Relaxed structures: amorphous SiO2/HfO2 with an oxide layer of 75% Ti and 25% Cs

Each slab has the added oxide between SiO2 below and HfO2 above. Learned potentials melted, quenched and relaxed it. DFT then relaxed only its middle, for up to 12 steps.

A slab (Cs2Hf24O109Si24Ti6), relaxed in r2SCAN:
165
Lattice="10.5 0 0 0 10.5 0 0 0 29" pbc="T T F"
O 9.739 0.756 5.18
O 1.187 9.284 5.309
O 9.006 8.667 5.507
O 8.738 3.546 5.606
O 8.251 6.157 5.591
Si 10.173 9.781 5.766
O 3.973 8.956 5.909
O 6.047 0.08 6.024
O 2.245 6.961 5.966
Si 9.345 2.083 6.09
O 5.645 2.652 6.116
O 3.972 4.904 6.115
O 6.487 8.022 6.178
Si 2.411 8.58 6.181
Si 8.047 7.609 6.304
Si 8.325 4.835 6.528
O 3.032 2.526 6.634
Si 5.438 9.182 6.584
Si 4.377 3.445 6.748
Si 6.451 1.424 6.828
O 0.265 2.458 6.756
Si 2.793 5.747 6.895
O 8.058 1.578 6.95
Si 1.647 2.975 7.389
O 1.712 4.614 7.366
O 6.914 4.845 7.375
O 10.213 9.863 7.387
O 9.506 5.06 7.641
O 2.159 9.079 7.717
O 8.411 7.379 7.913
O 3.34 6.514 8.207
O 5.422 9.258 8.227
O 4.755 3.789 8.308
O 0.404 7.352 8.31
Si 0.667 8.96 8.331
O 5.941 1.275 8.361
Si 9.608 6.411 8.539
O 1.731 2.239 8.818
Si 6.05 4.673 8.756
Si 5.473 0.009 9.245
O 5.5 6.009 9.475
Si 3.923 6.375 9.692
O 0.713 9.52 9.822
O 4.029 0.201 9.947
O 6.997 3.985 9.881
O 9.386 6.124 10.072
Si 0.994 2.664 10.24
O 0.028 3.945 10.214
O 3.906 7.775 10.48
O 6.52 10.367 10.508
O 3.088 5.303 10.565
O 0.132 1.377 10.825
Si 0.757 10.413 11.148
O 2.238 2.957 11.271
Si 10.026 5.247 11.341
Si 7.315 3.695 11.451
Si 3.798 0.243 11.553
O 7.548 2.077 11.597
O 2.207 0.318 11.762
Si 2.431 4.482 11.81
Cs 7.118 7.584 11.768
Si 6.566 0.821 11.852
O 8.672 4.464 11.969
O 4.964 1.317 12.072
O 1.929 7.812 12.116
Si 3.55 7.917 12.078
O 0.949 5.013 12.21
O 9.917 6.821 12.264
O 10.462 9.52 12.258
O 6.054 4.024 12.403
O 4.174 9.398 12.391
Si 0.427 7.977 12.712
O 4.37 6.785 12.866
O 3.34 4.513 13.141
O 7.084 10.497 13.13
Ti 4.92 3.242 13.725
Cs 9.922 2.041 13.919
O 3.495 2.175 14.28
O 0.475 8.049 14.342
O 6.203 2.11 14.509
Ti 3.624 6.041 14.491
O 2.981 7.813 14.588
O 5.871 8.806 14.85
Ti 6.485 0.339 14.923
O 4.93 4.549 15.059
O 8.424 7.83 15.232
O 2.163 5.482 15.541
Ti 10.089 7.681 15.83
Hf 3.966 8.825 15.844
O 4.889 0.235 15.896
Ti 6.732 7.572 15.884
O 4.823 6.795 16.019
Hf 3.396 1.621 16.12
O 2.374 10.298 16.083
O 7.805 0.261 16.198
O 7.138 5.849 16.597
O 10.093 6.093 16.803
O 2.082 2.945 17.043
Hf 5.261 4.798 17.062
Hf 1.435 4.863 17.23
O 4.613 2.818 17.276
O 0.005 8.697 17.349
O 6.78 8.544 17.438
O 10.098 3.689 17.511
O 6.952 3.642 17.56
O 3.158 8.277 17.658
Hf 8.524 4.91 17.792
Hf 1.799 10.019 18.013
Ti 7.684 10.329 18.018
O 3.347 5.047 18.09
O 0.421 0.832 18.317
O 6.162 0.549 18.521
O 3.166 0.898 18.469
O 5.393 6.145 18.743
O 8.465 1.284 18.861
Hf 3.248 2.821 18.926
O 1.348 6.339 18.855
Hf 6.699 2.395 19.109
Hf 10.191 2.414 19.097
O 8.542 6.425 19.096
Hf 3.47 7.003 19.124
Hf 10.304 7.588 19.083
Hf 6.703 7.567 19.214
O 8.384 8.991 19.481
O 1.423 3.498 19.601
O 8.446 3.689 19.602
O 5.032 3.457 19.689
O 4.954 8.483 19.673
O 1.371 8.852 19.651
O 10.198 2.366 21.249
O 3.233 7.618 21.244
O 6.723 7.615 21.249
O 10.213 7.616 21.247
O 3.223 2.367 21.251
O 6.711 2.364 21.254
O 3.221 4.893 21.448
O 10.215 4.892 21.447
O 3.218 10.146 21.438
O 6.717 10.146 21.447
O 10.214 10.144 21.44
O 6.717 4.895 21.453
Hf 1.466 3.786 21.731
Hf 4.968 3.78 21.74
Hf 8.463 3.779 21.737
Hf 1.467 9.035 21.724
Hf 4.969 9.031 21.728
Hf 8.464 9.03 21.73
Hf 3.215 1.116 22.832
Hf 6.713 1.117 22.839
Hf 10.21 1.117 22.832
Hf 3.224 6.371 22.832
Hf 6.721 6.371 22.839
Hf 10.219 6.369 22.833
O 1.457 2.416 23.199
O 4.962 2.414 23.217
O 8.456 2.414 23.215
O 1.474 7.669 23.196
O 4.974 7.667 23.207
O 8.469 7.666 23.21
O 1.464 10.476 23.25
O 1.47 5.229 23.256
O 4.968 5.225 23.264
O 8.472 5.224 23.261
O 4.96 10.471 23.255
O 8.465 10.471 23.257

A slab (Cs2Hf24O109Si24Ti6), relaxed in r2SCAN:
165
Lattice="10.5 0 0 0 10.5 0 0 0 29" pbc="T T F"
O 8.508 2.124 5.217
O 8 7.351 5.228
O 0.157 7.94 5.184
O 2.84 7.321 5.267
O 0.565 1.267 5.371
O 5.411 6.386 5.432
O 2.162 9.77 5.381
O 5.884 2.443 5.456
O 3.276 1.653 5.588
O 7.429 4.682 5.585
O 9.048 9.944 5.582
Si 9.534 1 5.85
Si 1.643 8.293 5.764
Si 9.2 8.319 5.834
Si 7.337 3.072 5.89
Si 6.974 6.236 5.903
Si 1.981 0.748 5.997
Si 3.934 6.487 6.126
Si 4.66 1.943 6.406
O 3.195 5.057 6.351
O 4.979 0.571 7.222
O 9.196 7.953 7.436
O 1.437 8.235 7.361
O 9.583 1.3 7.453
O 7.467 2.858 7.498
O 4.41 3.12 7.495
O 7.012 6.582 7.505
O 1.915 0.639 7.642
Si 3.121 4.091 7.639
O 4.149 7.168 7.568
O 1.792 3.168 7.771
O 7.395 0.229 8.068
Si 8.22 1.629 8.256
Si 5.835 0.018 8.475
Si 8.152 7.243 8.465
O 5.529 8.987 8.624
Si 1.863 1.843 8.734
O 3.18 5.083 8.908
Si 4.526 7.815 8.937
Si 1.627 8.106 8.951
O 0.553 9.148 9.447
O 8.422 6.012 9.517
O 3.132 8.423 9.504
O 7.812 8.446 9.488
O 8.597 2.236 9.704
O 1.275 6.655 9.674
O 5.303 6.667 9.747
O 0.716 1.248 9.781
O 3.081 2.15 9.779
O 5.641 0.736 9.939
Si 2.361 5.594 10.22
Si 0.328 10.329 10.493
O 4.625 4.015 10.861
O 1.891 4.218 10.922
Si 4.974 5.611 10.94
Si 8.151 8.863 11.004
O 9.293 10.027 10.961
Si 3.201 3.167 11.055
Si 7.964 5.87 11.088
Si 8.543 2.72 11.268
O 3.458 6.198 11.322
O 8.509 4.368 11.446
Si 6.178 0.679 11.495
O 6.416 5.749 11.676
O 8.426 7.368 11.731
O 6.905 9.683 11.675
O 7.206 1.919 11.768
O 1.261 9.963 11.768
O 9.871 2.287 12.117
O 3.109 2.585 12.516
O 5.041 0.744 12.639
Si 0.986 9.982 13.366
O 9.906 10.341 13.675
Ti 3.66 1.306 13.837
Ti 10.105 1.642 13.847
O 1.631 0.922 13.866
O 8.407 2.055 14.247
Cs 2.099 5.351 14.192
O 1.468 8.709 14.184
O 5.687 4.799 14.54
Cs 6.886 9.929 14.801
O 8.691 4.753 14.921
O 3.768 10.332 14.942
O 4.148 2.501 15.138
Ti 7.132 5.679 15.215
O 10.363 2.379 15.697
Ti 8.613 3.12 15.709
Hf 2.432 9.241 15.913
Ti 5.173 3.773 15.998
O 7.328 7.312 15.956
O 3.363 7.492 15.972
O 6.89 2.39 16.19
O 0.894 10.453 16.649
O 4.02 4.901 16.746
O 6.761 4.988 16.852
Hf 0.158 1.378 17.694
O 8.914 2.893 17.737
Hf 3.397 6.602 17.711
O 3.296 9.886 17.762
O 1.575 5.374 17.855
O 9.167 5.575 17.934
Hf 7.379 6.827 17.936
O 1.624 7.869 17.875
O 2.006 2.294 18.03
O 5.219 2.831 17.976
O 9.158 7.97 17.977
O 8.609 0.347 18.137
Hf 7.125 1.729 18.051
O 5.355 7.441 18.08
O 5.748 0.27 18.398
Hf 3.803 1.301 18.459
Ti 0.182 6.588 18.486
O 0.368 0.017 19.316
Hf 1.872 3.984 19.358
Hf 8.961 4.164 19.397
O 3.677 5.229 19.411
Hf 5.183 9.062 19.355
Hf 1.985 9.278 19.384
Hf 9.128 9.332 19.372
Hf 5.35 4.212 19.492
O 7.059 5.34 19.46
O 7.178 8.369 19.685
O 7.186 2.742 19.826
O 0.096 2.805 19.759
O 3.532 7.91 19.841
O 3.654 2.757 19.941
O 0.183 5.332 19.88
O 0.211 7.989 19.928
O 3.603 0.063 20.007
O 1.895 3.892 21.522
O 5.393 3.899 21.52
O 8.894 3.893 21.517
O 1.896 9.141 21.521
O 5.394 9.148 21.518
O 8.891 9.144 21.518
O 1.893 1.363 21.714
O 5.393 1.371 21.712
O 8.894 1.366 21.714
O 1.893 6.613 21.715
O 5.393 6.621 21.718
O 8.894 6.616 21.709
Hf 0.145 2.48 22.003
Hf 3.643 2.484 22.003
Hf 7.144 2.485 22.001
Hf 0.144 7.73 22
Hf 3.642 7.733 22.005
Hf 7.144 7.735 22.001
Hf 1.893 5.144 23.107
Hf 5.393 5.147 23.106
Hf 8.893 5.146 23.101
Hf 1.893 10.394 23.105
Hf 5.393 10.398 23.102
Hf 8.892 10.395 23.103
O 0.143 1.042 23.533
O 3.642 1.043 23.529
O 7.142 1.045 23.527
O 0.143 3.85 23.475
O 3.644 3.852 23.478
O 7.144 3.852 23.475
O 0.14 6.293 23.53
O 3.641 6.293 23.533
O 7.146 6.295 23.528
O 0.142 9.1 23.472
O 3.644 9.102 23.479
O 7.144 9.102 23.476

A slab (Cs2Hf24O109Si24Ti6), relaxed in r2SCAN:
165
Lattice="10.5 0 0 0 10.5 0 0 0 30" pbc="T T F"
O 2.934 7.616 5.405
O 2.021 5.082 5.559
O 2.283 10.496 5.774
O 10.009 3.853 5.924
O 4.697 5.555 5.963
Si 3.159 6.142 6.089
O 1.854 2.555 6.179
O 7.084 4.106 6.18
Si 2.674 8.983 6.287
Si 1.091 3.98 6.357
O 6.705 0.15 6.538
O 4.266 1.364 6.745
O 9.384 10.019 6.734
Si 2.622 1.268 6.757
Si 8.585 3.684 6.771
Si 6.032 5.204 6.854
O 4.204 9.258 6.865
Si 5.177 0.056 7.144
O 8.49 2.088 7.114
O 6.965 6.523 7.107
O 1.292 8.655 7.119
Si 8.154 0.487 7.265
O 9.471 7.399 7.337
Si 10.236 8.835 7.53
O 2.877 6.383 7.677
O 1.141 4.42 7.924
O 8.774 4.814 7.951
Si 8.352 6.4 7.97
O 2.164 1.002 8.317
O 5.543 4.683 8.327
Si 2.068 5.465 8.74
O 5.476 10.496 8.707
O 8.065 0.122 8.843
O 10.206 9.215 9.111
O 7.968 6.606 9.485
O 3.254 4.783 9.599
O 1.155 6.343 9.725
Si 2.513 1.526 9.818
Si 4.855 4.928 9.779
O 4.106 1.8 9.898
Si 8.97 9.899 9.959
Si 5.323 0.749 10.127
O 1.681 2.864 10.208
O 5.139 6.388 10.465
O 6.657 1.465 10.711
O 8.155 8.748 10.755
Si 8.267 7.154 10.946
O 2.166 0.485 11.012
O 5.301 3.886 10.962
O 9.131 0.547 11.107
O 4.871 10.175 11.248
Si 0.718 6.315 11.277
O 9.709 6.752 11.439
Si 1.593 3.41 11.743
Si 7.75 1.048 11.867
O 0.806 4.802 11.853
O 7.261 6.483 11.996
Si 5.648 6.584 12.013
O 1.565 7.385 12.123
O 3.055 3.695 12.388
Si 4.668 3.904 12.471
Si 1.693 0.766 12.552
O 0.877 2.196 12.557
O 5.348 8.041 12.581
Si 5.577 9.63 12.598
O 7.069 10.28 12.663
O 8.071 2.235 12.901
O 0.833 9.945 12.906
O 4.967 5.445 12.963
Si 1.231 8.419 13.345
O 5.183 2.836 13.57
O 2.782 1.021 13.721
O 4.843 10.087 13.951
O 10.44 7.939 14.178
O 2.583 8.432 14.189
Ti 7.819 2.586 14.727
Hf 4.387 1.413 14.814
Cs 2.55 5.412 15.288
O 7.601 7.193 15.329
O 6.738 1.227 15.353
Ti 3.889 8.927 15.423
Ti 9.351 7.3 15.523
O 9.4 2.745 15.611
O 7.146 3.944 15.673
O 4.918 7.563 15.715
O 9.979 5.584 15.781
Cs 0.473 0.271 15.917
O 3.14 2.208 16.278
O 4.703 10.477 16.327
Ti 9.175 4.27 16.741
O 2.72 8.909 16.804
Ti 6.449 0.459 17.045
Hf 6.431 7.112 16.964
O 9.488 8.358 16.97
O 5.095 5.365 17.168
O 6.776 9.132 17.336
O 7.856 5.507 17.534
Hf 6.317 3.801 17.697
O 8.246 0.583 17.77
O 5.528 1.97 17.763
Ti 2.902 2.132 18.062
O 8.133 3.126 18.086
O 10.237 4.496 18.326
O 1.094 2.107 18.531
O 2.898 3.986 18.561
Hf 8.635 9.181 18.637
O 4.945 7.529 18.661
Hf 3.231 8.867 18.726
O 2.984 0.418 18.848
O 2.365 6.997 18.756
Hf 4.09 5.63 18.975
O 7.51 7.359 18.999
Hf 9.326 1.872 19.087
Hf 8.995 5.877 19.307
O 10.118 10.487 19.356
O 5.691 4.474 19.517
O 9.963 7.648 19.576
O 1.689 9.113 20.105
O 7.126 9.763 20.071
Hf 1.479 3.863 20.226
Hf 1.367 0.598 20.361
Hf 6.13 7.979 20.431
Hf 1.274 7.197 20.454
O 8.185 1.639 20.598
O 2.691 2.27 20.631
O 2.876 5.54 20.639
O 4.179 8.851 20.619
O 0.092 2.382 20.786
O 8.158 4.967 20.819
O 0.161 5.485 20.781
O 5.438 2.206 20.97
O 5.471 6.276 21.497
Hf 6.556 0.69 21.579
Hf 6.423 4.014 21.569
O 7.977 7.524 21.876
O 2.444 0.245 22.191
O 5.971 8.936 22.193
O 10.455 0.22 22.315
O 2.08 4.1 22.317
O 2.298 7.36 22.331
Hf 3.656 2.108 22.453
Hf 9.261 1.965 22.605
O 4.704 3.927 22.606
Hf 3.598 5.721 22.631
Hf 9.295 5.788 22.571
O 10.341 7.578 22.569
Hf 3.887 9.145 22.64
O 7.367 2.696 22.673
O 9.95 3.884 22.81
O 4.883 0.569 22.878
O 7.954 0.381 22.974
Hf 8.957 9.088 22.976
O 7.385 5.301 23.351
Hf 6.512 7.165 23.43
O 4.517 7.311 23.691
Hf 1.263 0.318 23.904
Hf 1.087 3.933 24.011
Hf 1.201 7.471 24.03
O 2.475 2.15 24.116
O 10.471 1.968 24.298
O 2.467 5.575 24.339
O 2.556 9.196 24.27
O 10.491 5.759 24.351
O 7.787 8.291 24.381
O 0.029 9.228 24.455

A slab (Cs2Hf24O109Si24Ti6), relaxed in r2SCAN:
165
Lattice="10.5 0 0 0 10.5 0 0 0 30" pbc="T T F"
O 0.076 7.246 5.47
O 2.615 6.814 5.646
O 7.717 6.801 5.999
O 5.443 2.107 6.137
O 3.907 4.44 6.051
O 1.752 9.341 6.112
O 6.523 4.466 6.188
Si 1.427 7.761 6.222
O 3.986 0.092 6.296
O 5.176 6.732 6.288
Si 9.23 7.217 6.399
Si 3.738 6.014 6.479
O 6.92 10.473 6.482
Si 5.208 3.607 6.614
O 9.103 8.836 6.585
Si 5.449 0.635 6.816
Si 6.545 5.991 6.755
Si 2.524 10.424 7.044
O 1.488 1.186 7.269
Si 8.323 10.082 7.253
O 9.539 5.99 7.443
O 9.348 0.839 7.455
O 10.342 3.313 7.484
O 1.266 7.563 7.838
Si 0.108 1.765 7.964
O 3.376 6.123 8.063
O 5.057 3.62 8.23
Si 10.142 4.735 8.264
O 5.37 0.556 8.435
O 6.45 5.825 8.406
O 2.964 9.984 8.562
O 7.96 9.428 8.679
Si 2.001 6.512 8.834
O 1.083 5.178 8.874
Si 5.653 4.68 9.293
Si 4.172 0.146 9.441
O 0.561 1.982 9.453
O 9.195 4.473 9.57
O 6.763 3.764 10.09
O 3.52 1.491 10.156
O 2.218 7.187 10.241
Si 8.637 9.465 10.244
O 4.464 5.123 10.28
O 10.007 10.382 10.41
Si 8.292 3.656 10.632
O 9.077 7.918 10.607
O 4.485 9.628 10.661
Si 10.426 1.423 10.797
O 9.009 2.218 10.943
Si 2.892 1.831 11.624
O 7.79 9.996 11.568
O 1.224 1.728 11.77
Si 4.158 4.832 11.846
Si 2.063 7.122 11.827
O 3.505 3.32 12.06
O 8.185 4.241 12.123
Si 9.431 7.457 12.143
O 0.477 6.834 12.226
Si 3.917 9.591 12.208
O 2.612 8.556 12.347
O 2.994 5.878 12.357
O 5.622 5.173 12.499
O 3.391 0.606 12.582
O 8.156 6.608 12.754
Si 7.231 5.237 12.957
O 9.572 8.802 13.036
Si 8.372 9.931 13.138
O 5.055 9.136 13.192
O 9.101 0.788 13.713
O 7.356 9.44 14.24
O 7.06 4.711 14.455
Cs 1.069 5.149 14.916
Ti 5.684 9.025 14.972
Cs 1.284 9.288 15.125
Si 9.313 1.341 15.265
O 0.339 1.937 15.428
O 3.993 8.388 15.445
Ti 5.57 4.214 15.472
O 4.444 5.512 15.502
O 4.736 2.59 15.555
O 8.28 2.57 15.563
O 5.494 10.448 16.112
O 8.747 5.62 16.219
O 6.453 7.611 16.155
O 9.17 0.177 16.357
O 2.579 0.959 16.706
Ti 4.348 1.228 16.682
Ti 8.332 3.93 16.772
Hf 4.343 7.105 16.853
O 2.28 3.595 17.032
Ti 8.117 7.172 17.019
O 9.569 8.188 16.996
Ti 1.169 2.203 17.083
O 6.377 4.301 17.112
O 2.571 6.412 17.241
O 10.035 3.584 17.401
Hf 9.339 9.896 18.208
O 0.395 0.867 18.415
O 4.622 8.532 18.423
O 4.857 1.016 18.496
O 7.603 8.596 18.48
Hf 2.62 4.918 18.6
O 7.776 0.598 18.744
O 4.628 5.973 18.701
O 7.963 6.07 18.665
O 7.977 3.515 18.814
O 0.762 5.887 18.889
Hf 6.06 9.82 19.022
O 4.175 3.586 19.227
Hf 6.101 4.545 19.214
Hf 9.875 4.457 19.317
O 1.266 3.378 19.376
O 9.793 8.405 19.843
Hf 4.287 7.375 20.233
O 2.557 8.375 20.232
Hf 0.759 1.659 20.296
Hf 4.467 1.923 20.292
Hf 7.934 1.925 20.288
Hf 0.93 7.287 20.315
Hf 7.928 7.346 20.252
O 6.114 8.43 20.535
O 6.221 3.061 20.573
O 2.724 5.838 20.65
O 6.063 0.562 20.73
O 2.659 1.016 20.696
O 9.644 3.022 20.665
O 6.274 5.872 20.727
O 9.576 0.536 20.755
O 9.548 5.921 20.794
O 0.892 1.799 22.409
O 4.382 1.799 22.408
O 7.888 1.794 22.406
O 0.895 7.046 22.39
O 4.378 7.047 22.391
O 7.888 7.041 22.388
O 0.89 4.517 22.601
O 4.39 4.518 22.602
O 7.889 4.512 22.592
O 0.893 9.771 22.591
O 4.388 9.771 22.592
O 7.89 9.767 22.585
Hf 2.64 0.39 22.889
Hf 6.14 0.385 22.884
Hf 9.641 0.384 22.884
Hf 2.639 5.634 22.88
Hf 6.14 5.629 22.875
Hf 9.64 5.628 22.875
Hf 0.89 3.047 23.996
Hf 4.39 3.048 23.995
Hf 7.89 3.045 23.992
Hf 0.892 8.294 23.976
Hf 4.388 8.296 23.977
Hf 7.89 8.293 23.971
O 6.138 7 24.342
O 9.641 6.997 24.343
O 6.14 1.749 24.361
O 9.64 1.747 24.364
O 2.639 1.752 24.371
O 2.64 4.197 24.415
O 6.143 4.194 24.414
O 9.636 4.192 24.413
O 2.638 7.002 24.355
O 2.64 9.444 24.408
O 6.142 9.44 24.403
O 9.639 9.438 24.401

A slab (Cs2Hf24O109Si24Ti6), relaxed in r2SCAN:
165
Lattice="10.5 0 0 0 10.5 0 0 0 29" pbc="T T F"
O 3.533 9.895 5.098
O 1.272 0.677 5.187
O 3.287 2.171 5.154
O 3.229 7.18 5.447
O 9.991 2.781 5.541
Si 2.821 0.724 5.701
O 2.45 4.68 5.665
O 5.011 3.895 5.842
O 9.232 0.253 5.89
Si 0.002 1.269 5.948
O 7.404 2.807 5.997
Si 3.462 3.5 6.061
Si 3.416 8.642 6.129
Si 2.376 6.126 6.359
Si 8.826 3.444 6.469
O 0.836 6.633 6.521
O 8.62 5.064 6.568
Si 6.089 3.212 6.845
O 1.993 8.897 6.924
O 7.237 9.408 7.016
O 4.726 8.61 7.062
Si 8.752 9.887 7.19
O 3.221 0.674 7.307
O 6.768 6.92 7.261
O 9.786 8.64 7.362
O 0.48 1.343 7.508
Si 0.744 7.982 7.451
O 5.498 1.942 7.667
O 3.233 3.182 7.66
Si 7.53 5.58 7.683
Si 6.188 8.374 7.679
O 6.457 4.384 7.896
O 3.021 6.167 7.874
O 9.069 2.975 8.011
Si 3.953 1.817 8.209
O 8.807 0.345 8.509
Si 9.789 1.639 8.568
O 8.454 5.798 9.006
O 1.112 7.593 8.988
Si 2.471 6.744 9.261
O 6.002 8.521 9.306
O 3.828 1.645 9.798
O 2.184 5.355 9.988
O 3.581 7.655 9.984
O 10.166 1.747 10.108
Si 8.429 5.495 10.591
Si 4.939 8.323 10.552
O 6.829 5.518 10.89
O 8.871 4.016 11.119
O 1.727 0.921 11.347
Si 3.085 1.773 11.261
O 9.513 6.479 11.329
O 4.632 9.724 11.271
Cs 7.128 0.978 11.406
Si 2.666 4.889 11.435
O 2.627 3.288 11.521
Si 0.155 1.212 11.573
O 4.214 5.26 11.679
O 5.542 7.468 11.785
Si 5.684 5.87 11.977
O 9.982 10.36 12.098
O 1.517 5.542 12.34
O 4.024 1.271 12.471
O 10.263 2.439 12.596
Si 0.055 6.239 12.598
Si 9.202 3.677 12.692
Si 4.32 10.184 12.853
O 0.378 7.638 13.316
O 7.831 3.285 13.449
O 9.826 4.998 13.415
O 6.19 5.336 13.384
O 3.007 9.437 13.414
O 8.161 8.638 13.58
Ti 9.759 9.435 13.758
O 5.61 10.066 13.787
Si 6.593 4.032 14.275
O 2.892 6.647 14.37
O 5.339 3.027 14.509
Ti 2.104 8.247 14.514
Cs 2.125 3.433 14.61
O 9.481 0.39 14.775
Ti 6.75 8.824 14.769
O 5.703 7.423 15.012
O 0.536 9.105 15.255
O 6.884 4.41 15.802
Hf 4.126 6.699 15.972
O 2.92 8.368 16.171
Ti 0.129 0.175 16.29
O 1.441 1.341 16.267
O 7.621 8.835 16.298
Ti 5.672 2.92 16.421
O 6.717 1.54 16.466
O 3.523 4.912 16.538
O 9.375 0.327 17.723
O 4.204 2.566 17.686
O 1.216 10.033 17.907
O 6.518 6.494 18.005
O 1.331 6.754 18
O 3.897 6.927 18.039
O 1.546 3.301 18.099
O 6.542 3.459 18.102
O 8.961 6.557 18.124
O 3.798 10.207 18.138
Hf 2.485 1.385 18.182
O 9.001 3.364 18.161
Hf 7.618 8.238 18.245
Hf 7.716 1.562 18.305
Hf 2.435 5.082 18.286
Hf 2.509 8.503 18.399
O 6.862 10.18 18.385
Ti 7.755 4.988 18.608
Hf 10.387 6.754 19.549
Hf 10.341 10.252 19.548
Hf 5.092 3.155 19.574
Hf 10.445 3.228 19.552
Hf 5.183 6.646 19.602
Hf 5.215 10.211 19.586
O 1.03 1.421 19.655
O 6.266 1.552 19.805
O 3.739 4.904 19.845
O 0.946 5.02 19.817
O 6.223 8.34 19.776
O 1.005 8.497 19.842
O 8.969 8.579 19.821
O 8.996 1.437 20.03
O 3.69 1.563 20.002
O 6.339 4.952 19.954
O 8.936 4.999 20.071
O 3.723 8.459 20.051
O 4.85 3.23 21.671
O 10.102 3.224 21.687
O 4.851 6.731 21.667
O 10.102 6.727 21.688
O 4.849 10.232 21.67
O 10.101 10.223 21.685
O 2.325 3.23 21.869
O 7.576 3.233 21.876
O 2.322 6.729 21.864
O 7.578 6.734 21.876
O 2.322 10.227 21.866
O 7.574 10.236 21.877
Hf 3.441 8.479 22.149
Hf 3.442 1.479 22.152
Hf 8.693 1.482 22.171
Hf 3.441 4.982 22.151
Hf 8.693 4.982 22.172
Hf 8.692 8.485 22.17
Hf 0.862 3.226 23.266
Hf 6.103 3.233 23.259
Hf 0.861 6.727 23.266
Hf 6.103 6.734 23.256
Hf 0.86 10.225 23.264
Hf 6.101 10.235 23.259
O 4.811 1.486 23.627
O 10.07 1.476 23.64
O 4.81 4.987 23.625
O 10.065 4.975 23.645
O 4.81 8.484 23.623
O 10.065 8.483 23.643
O 2.012 1.476 23.683
O 7.253 1.486 23.694
O 2.008 4.981 23.684
O 7.25 4.984 23.689
O 2.009 8.474 23.684
O 7.25 8.486 23.689
